Relaxed surfaces of Mn3P2O8 (P21/c)

Miller indices refer to the conventional cell with roughly a = 5.2 Å, b = 6.7 Å, c = 10.0 Å, beta = 116.3°. A slab's termination, or an adsorbate's site, needn't be the most stable one. Unless it was free, the lattice is the bulk crystal's, which may come from another functional.

A (011) slab (12 Mn, 32 O and 8 P atoms, net moment 20 μB), relaxed in r2SCAN+U:
52
Lattice="5.2535 0 0 -0.8278 11.1663 0 0 0 25.6904" pbc="T T F"
O 2.242 9.363 7.004
Mn 0.531 10.05 7.79
O 2.651 7.019 7.903
P 2.769 8.506 8.159
O 4.252 8.85 8.491
O 0.881 0.532 8.77
Mn 3.205 5.564 9.137
O 4.474 3.674 9.446
O 0.147 5.934 9.414
O 1.871 8.935 9.395
O 1.795 4.04 9.516
P 0.398 4.52 9.968
Mn 0.019 7.954 10.15
P 0.419 0.45 10.227
O 4.121 0.57 10.331
Mn 3.02 2.401 10.279
O 3.397 6.891 10.891
O 0.032 10.286 10.887
O 1.092 1.623 10.973
Mn 2.132 10.235 11.252
O 0.371 4.503 11.517
O 1.066 7.292 11.885
P 2.588 7.3 12.138
O 3.139 2.557 12.44
O 2.988 8.743 12.513
Mn 0.976 2.883 12.709
Mn -0.148 5.962 12.981
O 3.093 0.102 13.177
O 2.942 6.288 13.25
P 3.493 1.545 13.553
O 5.016 1.553 13.805
O 0.457 4.341 14.173
Mn 3.121 9.777 14.439
O -0.264 7.222 14.718
O 2.685 1.953 14.799
O -0.032 9.725 14.803
Mn 3.061 6.444 15.411
O 1.96 8.275 15.36
Mn 0.809 0.89 15.541
P 0.409 8.395 15.464
P 0.43 4.325 15.722
O 4.286 4.805 16.174
O 1.607 5.171 16.244
O 0.681 2.911 16.276
O 3.383 11.076 16.295
Mn 2.877 3.281 16.554
O -0.054 8.313 16.92
O 1.002 11.161 17.2
P 3.312 0.339 17.532
O 3.43 1.826 17.787
Mn -0.531 9.961 17.9
O 3.012 10.648 18.686

A (10-4) slab (30 Mn, 80 O and 20 P atoms, net moment 50 μB), relaxed in r2SCAN+U:
130
Lattice="6.6851 0 0 0 18.846 0 0 0 27.0364" pbc="T T F"
O 2.113 4.452 7.37
O 1.23 13.875 7.37
O 4.503 6.776 7.561
O 5.524 16.199 7.561
O 2.779 1.986 7.744
O 0.388 7.32 7.693
O 0.563 11.409 7.744
O 2.955 16.743 7.693
Mn 2.443 6.412 7.858
Mn 0.9 15.835 7.858
P 2.436 3.341 8.352
P 5.739 6.97 8.429
P 0.907 12.764 8.352
P 4.289 16.393 8.429
Mn 3.074 0.147 8.56
Mn 0.269 9.57 8.56
O 1.186 3.164 9.314
O 3.618 3.841 9.269
Mn 5.788 3.81 9.314
O 5.522 8.26 9.327
O 2.156 12.587 9.314
Mn 4.24 13.233 9.314
O 6.409 13.264 9.269
O 4.506 17.683 9.327
O 5.968 5.779 9.382
O 4.06 15.202 9.382
O 2.042 8.973 9.594
O 1.3 18.396 9.594
O 2.598 6.54 10.016
O 0.744 15.963 10.016
O 5.61 1.978 10.364
O 4.417 11.4 10.364
O 3.196 1.227 10.538
O 0.146 10.65 10.538
Mn 1.016 1.469 10.552
Mn 2.326 10.892 10.552
P 2.242 7.888 10.679
P 1.1 17.311 10.679
Mn 2.954 4.685 11.079
Mn 0.389 14.108 11.079
P 4.413 1.729 11.325
P 5.614 11.152 11.325
Mn 5.539 8.155 11.381
Mn 4.488 17.578 11.381
O 0.968 7.709 11.536
O 2.374 17.132 11.536
O 3.371 8.39 11.597
O 6.657 17.813 11.597
O 4.088 3.088 12.011
O 5.94 12.511 12.011
O 1.223 4.165 12.234
O 2.119 13.588 12.234
O 4.764 0.672 12.387
O 5.264 10.095 12.387
O 0.829 1.735 12.635
O 2.514 11.158 12.635
O 5.508 6.427 12.706
O 4.52 15.85 12.706
O 3.087 5.902 12.912
O 0.256 15.325 12.912
Mn 0.922 6.165 12.969
Mn 2.421 15.588 12.969
P 0.99 3.102 13.334
P 2.352 12.525 13.334
Mn 0 0 13.518
Mn 3.343 9.423 13.518
P 4.333 6.321 13.703
P 5.695 15.744 13.703
Mn 4.264 3.258 14.067
O 6.429 3.521 14.125
Mn 5.763 12.681 14.067
O 3.598 12.944 14.125
O 2.165 2.996 14.33
O 1.178 12.418 14.33
O 4.171 7.687 14.401
O 5.857 17.11 14.401
O 1.421 8.751 14.649
O 1.921 18.174 14.649
O 4.566 5.258 14.802
O 5.462 14.681 14.802
O 0.745 6.335 15.025
O 2.597 15.758 15.025
O 0.028 1.033 15.439
O 3.314 10.456 15.439
O 4.311 1.714 15.501
O 5.717 11.137 15.501
Mn 2.197 1.268 15.655
P 1.071 7.694 15.712
Mn 1.146 10.691 15.655
P 2.272 17.117 15.712
Mn 6.296 4.738 15.958
Mn 3.731 14.161 15.958
P 5.585 1.535 16.358
P 4.443 10.958 16.358
Mn 4.359 7.954 16.484
O 6.539 8.196 16.498
Mn 5.669 17.377 16.484
O 3.489 17.619 16.498
O 2.268 7.445 16.672
O 1.075 16.868 16.672
O 5.941 2.883 17.021
O 4.087 12.306 17.021
O 5.385 0.45 17.442
O 4.643 9.873 17.442
O 2.179 1.163 17.709
O 2.625 3.644 17.655
Mn 2.445 5.613 17.722
O 4.529 6.259 17.723
O 1.163 10.586 17.709
O 0.717 13.067 17.655
Mn 0.897 15.036 17.722
O 5.499 15.682 17.723
O 0.276 5.582 17.767
O 3.067 15.005 17.767
Mn 6.416 9.276 18.476
Mn 3.611 18.699 18.476
P 2.396 2.453 18.607
P 0.946 11.876 18.607
P 5.778 6.082 18.684
P 4.249 15.505 18.684
Mn 5.785 3.011 19.179
Mn 4.242 12.434 19.179
O 3.73 2.103 19.344
O 6.122 7.437 19.293
O 6.297 11.526 19.344
O 3.906 16.86 19.293
O 1.161 2.647 19.476
O 2.182 12.07 19.476
O 5.456 4.971 19.666
O 4.572 14.394 19.666
